Relaxed surfaces of LiBeVO4 (R3)

Miller indices refer to the conventional cell with roughly a = 13.4 Å, c = 8.9 Å. A slab's termination, or an adsorbate's site, needn't be the most stable one. Unless it was free, the lattice is the bulk crystal's, which may come from another functional.

A (11-20) slab (12 Be, 12 Li, 48 O and 12 V atoms), relaxed in r2SCAN with the first 38 atoms held:
84
Lattice="8.2675 0 0 3.2062 8.3212 0 0 0 28.2851" pbc="T T F"
Li 5.224 3.524 11.524
V 6.442 6.28 11.516
O 8.485 0.722 11.863
O 3.766 2.278 11.962
O 5.037 5.42 11.972
O 2.529 6.203 11.991
O 6.393 7.929 11.995
O 5.702 0.428 12.061
O 9.538 3.502 12.089
O 7.795 5.533 12.23
O 6.928 2.968 12.423
V 7.064 1.271 12.647
Be 8.143 4.037 12.749
Li 9.131 6.852 12.727
Li 1.649 0.179 13.043
V 2.615 2.985 13.016
Be 3.759 5.726 12.954
O 3.329 4.354 13.767
O 4.199 6.918 13.961
O 2.134 1.803 14.148
O 7.208 0.952 14.324
O 8.392 4.128 14.368
O 9.22 6.839 14.671
Li 7.743 2.553 15.333
Be 9.92 8.133 15.397
V 8.763 5.386 15.463
V 4.413 7.062 15.644
Be 2.288 1.517 15.757
Li 3.404 4.225 15.767
O 5.644 8.217 15.957
O 3.578 2.351 16.337
O 4.778 5.52 16.283
O 11.202 7.632 16.279
O 5.605 0.466 16.416
O 6.215 3.243 16.434
O 7.396 5.686 16.432
O 0.931 2.033 16.508
O 10.015 4.904 16.518
O 6.753 2.813 7.324
O 5.953 8.256 7.698
O 3.486 2.653 8.02
Li 5.282 6.83 8.644
V 3.025 1.164 8.742
V 6.979 2.905 8.889
Be 4.096 3.619 9.014
Li 5.929 0.084 9.297
O 8.265 4.076 9.273
O 7.32 1.308 9.535
Be 8.115 5.558 9.504
O 5.493 3.533 9.608
O 9.342 6.518 9.647
O 3.103 4.606 9.739
O 1.657 1.465 9.756
O 6.703 6.179 9.813
O 3.722 7.352 9.76
O 4.298 0.724 9.852
Li 1.504 3.314 10.143
Be 0.365 0.681 10.205
V 2.644 6.155 10.287
Be 4.215 0.786 11.434
V 5.139 2.021 16.939
Be 6.123 4.831 16.936
Li 7.281 7.554 16.865
V 8.961 2.135 18.201
Be 9.982 4.941 18.175
Li 10.973 7.606 18.237
O 6.005 4.844 18.51
O 9.503 6.412 18.616
O 7.55 1.283 18.681
O 5.061 2.067 18.677
O 8.882 3.749 18.696
O 3.149 4.508 18.752
O 6.981 7.705 18.761
O 2.042 1.378 18.968
Be 5.535 8.139 18.997
O 4.38 7.143 19.066
V 4.56 5.386 19.321
Be 6.167 1.246 19.387
Li 3.394 2.716 19.361
V 8.347 7.107 19.708
Li 7.297 4.476 19.821
O 5.862 0.188 20.417
O 4.822 4.981 20.846
O 7.869 5.99 20.782

A (10-11) slab (12 Be, 12 Li, 48 O and 12 V atoms), relaxed in r2SCAN with the first 42 atoms held:
84
Lattice="8.2675 0 0 -2.5307 7.8707 0 0 0 29.5155" pbc="T T F"
Li 3.395 2.68 11.566
V 0.495 7.453 11.768
O 1.747 6.303 11.917
O 0.656 3.87 12.094
Be 6.117 5.916 12.056
O 6.73 1.667 12.275
O 4.778 6.828 12.316
O -0.872 6.789 12.536
O 3.484 1.023 12.583
O 3.171 4.248 12.825
Be 1.68 4.934 12.808
O 5.955 4.571 12.97
Li -0.882 3.282 13.132
V 6.943 0.315 13.287
V 4.533 4.196 13.85
O 5.466 0.077 14.106
Be 4.183 1.09 14.066
O 1.235 5.31 14.344
O -0.093 0.659 14.433
Li -1.018 7.431 14.364
O 4.677 2.604 14.466
O -0.397 3.204 15.095
O 3.074 0.572 15.159
O 4.397 5.284 15.172
Li 2.693 6.341 15.169
O -1.26 5.85 15.449
V 0.084 4.789 15.5
Be -0.243 1.687 15.703
Be 5.612 5.572 16.252
Li 5.212 2.594 16.359
O 6.668 1.321 16.538
O 1.048 1.634 16.718
V 2.607 0.927 16.76
O 2.507 6.962 17.015
O 0.799 4.876 17.06
O 5.861 4.245 17.185
O 5.264 6.803 17.247
O 3.684 2.023 17.526
V 3.911 7.804 17.505
O -0.001 7.36 17.69
Be 1.229 6.29 17.795
Li 0.874 3.11 18.007
O 6.263 1.05 7.393
Li 6.899 2.693 7.952
O 2.202 6.63 8.019
O 5.812 4.196 8.234
O 3.698 1.389 8.29
V 5.129 0.403 8.377
Be 2.236 5.429 8.931
Li -0.626 6.002 9.321
Be 2.735 1.217 9.421
O 0.883 4.732 9.366
V 5.137 4.423 9.708
O 3.53 5.105 9.703
O -0.689 2.543 9.941
O 5.747 0.483 10.025
O 0.075 7.687 10.107
O 2.057 2.375 10.203
V 0.687 3.379 10.436
O 6.223 5.531 10.506
O 5.067 2.955 10.618
Be 6.236 1.844 10.723
Li 3.445 6.65 10.939
Li -1.641 7.081 18.648
V 6.206 3.999 18.851
O -0.763 2.866 18.996
O 6.393 0.446 19.158
Be 3.547 2.467 19.164
O 2.228 3.368 19.281
O 1.683 6.144 19.345
Be 7.584 1.417 19.486
O 4.88 3.305 19.552
O -1.589 5.453 19.679
O 0.631 0.757 19.836
O 3.41 1.187 20.14
Li 2.235 7.797 20.06
V 1.884 4.709 20.309
Be -0.581 5.651 20.865
V 1.952 0.773 20.995
O 0.388 4.493 21.215
O 2.97 4.807 21.511
O -0.435 7.024 21.543
O 1.662 1.819 22.225
Li 1.561 3.647 22.563

A (10-10) slab (18 Be, 18 Li, 72 O and 18 V atoms), relaxed in r2SCAN with the first 57 atoms held:
126
Lattice="8.9175 0 0 0 13.3622 0 0 0 27.8276" pbc="T T F"
V 0.753 12.171 11.505
O 7.965 4.703 11.565
Be 3.722 12.109 11.587
Li 6.705 12.198 11.613
O 4.993 13.115 11.569
V 5.204 1.436 11.717
Be 8.183 1.549 11.728
O 5.26 4.896 11.678
O 2.288 12.921 11.679
Li 2.194 1.559 11.796
Li 0.76 5.2 12.338
V 3.725 5.12 12.415
Be 6.695 5.222 12.427
O 0.78 7.144 12.425
O 6.725 1.749 12.45
V 8.176 7.936 12.521
O 0.508 2.129 12.632
O 3.896 2.075 12.612
O 6.869 6.842 12.627
Li 5.167 7.807 12.588
Be 2.238 7.871 12.613
O 3.48 6.797 12.664
O 0.508 11.117 12.833
O 3.896 11.126 12.89
O 6.725 11.15 13.253
Li 2.194 10.678 13.745
Be 8.183 10.624 13.788
O 3.725 4.337 13.939
O 6.697 4.562 13.922
O 8.177 8.991 13.863
V 5.204 10.671 13.891
O 2.232 8.752 13.99
Be 3.722 2.712 14.114
O 0.752 4.464 14.125
O 5.204 8.982 14.133
Li 6.705 2.646 14.178
V 0.753 2.752 14.208
O 2.288 2.227 14.771
O 4.993 2.225 14.995
O 8.395 2.208 15.2
O 5.422 6.621 15.338
O 8.395 11.215 15.305
Be 0.75 5.428 15.445
V 6.698 5.49 15.362
O 2.02 6.434 15.426
O 4.993 11.384 15.422
Li 3.732 5.517 15.47
O 8.233 6.24 15.536
O 2.288 11.577 15.535
V 2.231 8.117 15.574
Be 5.211 8.23 15.585
Li 8.139 8.24 15.653
Li 6.705 11.881 16.195
O 6.725 0.463 16.283
O 3.752 8.431 16.308
V 0.753 11.801 16.272
Be 3.722 11.904 16.285
O 2.207 2.158 7.308
O 5.481 11.141 7.646
O 8.246 11.499 7.837
Li 3.823 11.658 8.435
O 3.812 0.303 8.545
V 6.698 11.73 8.532
O 0.909 0.13 8.617
V 2.305 1.224 8.582
Be 0.443 12.043 8.731
O 6.487 0.103 8.801
Li 8.13 1.076 8.848
O 3.412 9.04 8.846
O 6.897 4.347 9.021
Be 5.151 0.809 9.073
O 0.783 4.414 9.404
Li 5.321 3.981 9.896
O 2.311 2.271 10.002
V 8.151 3.976 10.008
O 0.787 11.247 10.038
O 5.185 2.029 10.097
O 6.73 10.973 10.118
Be 1.908 3.737 10.162
O 8.183 2.252 10.291
O 3.728 11.21 10.283
Li 0.804 9.336 10.36
V 3.706 9.471 10.362
Be 6.614 9.548 10.662
O 5.278 8.887 10.976
O 7.973 8.879 11.091
O 2.471 4.513 11.417
O 2.39 8.884 11.359
O 8.394 13.286 11.485
V 5.199 1.233 16.373
O 6.446 8.822 16.438
O 0.516 0.108 16.514
O 3.886 0.167 16.461
Li 2.199 1.189 16.478
Be 8.191 1.197 16.495
O 0.941 8.754 16.525
O 6.476 4.406 16.696
O 0.911 4.48 16.755
O 3.814 4.516 17.078
Be 5.136 3.803 17.224
Li 8.182 3.831 17.41
O 5.188 2.316 17.714
O 3.678 11.214 17.712
O 8.162 2.023 17.846
V 2.251 4.054 17.805
Be 0.398 9.507 17.772
O 0.755 11.017 17.822
O 6.664 11.193 18.002
O 2.279 2.308 18.054
Li 3.812 9.369 18.124
V 6.64 9.43 18.057
O 8.201 8.927 18.603
O 5.418 8.901 18.983
Be 6.558 12.375 18.987
Be 1.83 1.386 19.199
O 2.069 4.761 19.212
V 3.645 12.144 19.181
O 2.288 13.274 19.207
O 5.193 13.005 19.343
Li 0.654 12.207 19.359
O 7.871 13.068 19.415
V 8.084 1.456 19.497
Li 5.229 1.556 19.537
O 0.699 1.768 20.172
O 6.834 2.175 20.263
O 3.415 11.054 20.324

A (01-12) slab (18 Be, 18 Li, 72 O and 18 V atoms), relaxed in r2SCAN with the first 48 atoms held:
126
Lattice="8.2675 0 0 0 13.3622 0 0 0 27.2686" pbc="T T F"
O 5.185 6.52 11.441
Be 4.937 8.14 11.35
O 4.969 11.613 11.37
Li 0.198 5.122 11.538
Li 4.18 1.165 11.652
O 0.123 7.122 11.667
O 8.233 2.147 11.902
O 8.135 11.155 11.939
Be 2.911 3.969 12.131
O 2.748 2.345 12.196
Be 6.741 2.738 12.25
O 6.809 4.371 12.217
O 1.471 13.246 12.426
V 1.327 1.561 12.744
V 5.557 5.426 12.699
O 1.831 8.917 12.733
O 1.572 4.606 12.833
O 4.588 8.659 12.846
O 4.19 4.457 12.999
Be 0.553 7.934 13.039
Be 4.819 11.814 12.991
O 4.665 0.06 13.277
O 7.591 8.898 13.516
V 7.668 10.61 13.486
O 3.462 11.062 13.507
V 3.236 9.373 13.593
O 6.297 2.246 13.752
O 6.109 11.233 13.824
Li 2.006 12.237 14.027
O 6.014 6.218 14.152
O 0.993 6.928 14.231
Li 5.925 8.162 14.165
O 1.191 1.785 14.441
V 1.207 5.245 14.375
V 5.146 1.192 14.458
O 0.478 11.136 14.716
Li 4.043 4.035 14.89
O 7.996 4.61 14.945
O 3.801 2.119 14.976
Li 7.754 2.684 14.998
O 3.187 8.894 15.242
Be 6.714 5.492 15.446
Be 2.406 1.459 15.511
O 2.438 4.932 15.53
O 2.655 13.202 15.601
Li 5.935 11.804 15.699
O 5.86 0.441 15.828
Li 1.649 7.846 15.813
Li 2.805 10.853 7.278
O 7.817 13.125 7.306
Li 6.015 7.22 7.705
O 2.461 8.862 7.745
O 2.368 4.588 7.944
O 5.321 9.044 7.874
O 1.073 10.954 7.869
O 4.236 6.728 8.293
Be 1.236 9.542 8.389
Be 5.461 10.498 8.377
V 8.119 12.101 8.472
O 4.432 2.071 8.555
V 3.879 8.296 8.568
O 4.098 11.215 8.64
O 7.146 2.047 8.801
O 6.724 11.111 8.883
O 7.216 6.747 9.095
Be 3.188 1.491 9.173
O 5.913 4.45 9.194
O 1.855 2.189 9.257
V 1.876 3.961 9.321
Be 7.24 5.157 9.276
V 5.792 2.683 9.403
O 0.601 8.95 9.661
O 0.282 4.579 9.753
Li 4.393 5.443 9.777
Li 0.235 1.451 9.917
O 0.367 12.888 9.943
O 3.48 0.207 10.069
V 3.735 11.909 10.212
V 7.688 7.877 10.31
O 3.775 8.564 10.268
O 2.989 4.449 10.579
O 6.354 8.812 10.8
Li 6.642 10.79 10.761
O 2.278 11.265 10.784
Li 2.075 9.347 10.915
O 5.686 2.264 11.095
Be 0.97 12.213 11.264
O 5.621 4.482 16.054
O 5.734 8.866 16.07
Be 0.414 10.668 16.266
O 0.265 9.054 16.4
Be 4.203 9.43 16.417
O 4.248 11.098 16.367
O 7.227 6.627 16.583
O 7.606 2.058 16.949
V 7.093 8.271 16.903
O 7.274 11.239 16.946
V 3.021 12.16 16.86
O 2.128 1.949 16.959
Be 2.272 5.077 17.23
O 1.642 11.207 17.201
Be 6.276 1.298 17.255
O 2.076 6.732 17.499
V 5.167 3.989 17.665
O 5.129 2.211 17.825
V 0.763 2.601 17.803
O 0.947 4.348 17.753
O 3.581 4.512 17.931
O 3.759 8.977 17.869
Li 7.785 5.416 18.137
Li 3.375 1.732 18.301
O 3.549 12.99 18.322
O 6.37 13.326 18.492
V 2.669 7.857 18.643
O 6.982 8.573 18.645
V 6.956 11.652 18.55
O 6.204 4.697 18.725
Be 4.957 12.661 18.766
Li 1.805 10.696 19.073
O 5.412 11.16 19.055
Li 5.102 8.453 19.216
O 0.9 2.022 19.303
Be 8.21 9.298 19.279
O 1.369 8.84 19.378
O 8.149 10.889 19.534
O 3.645 7.251 19.788
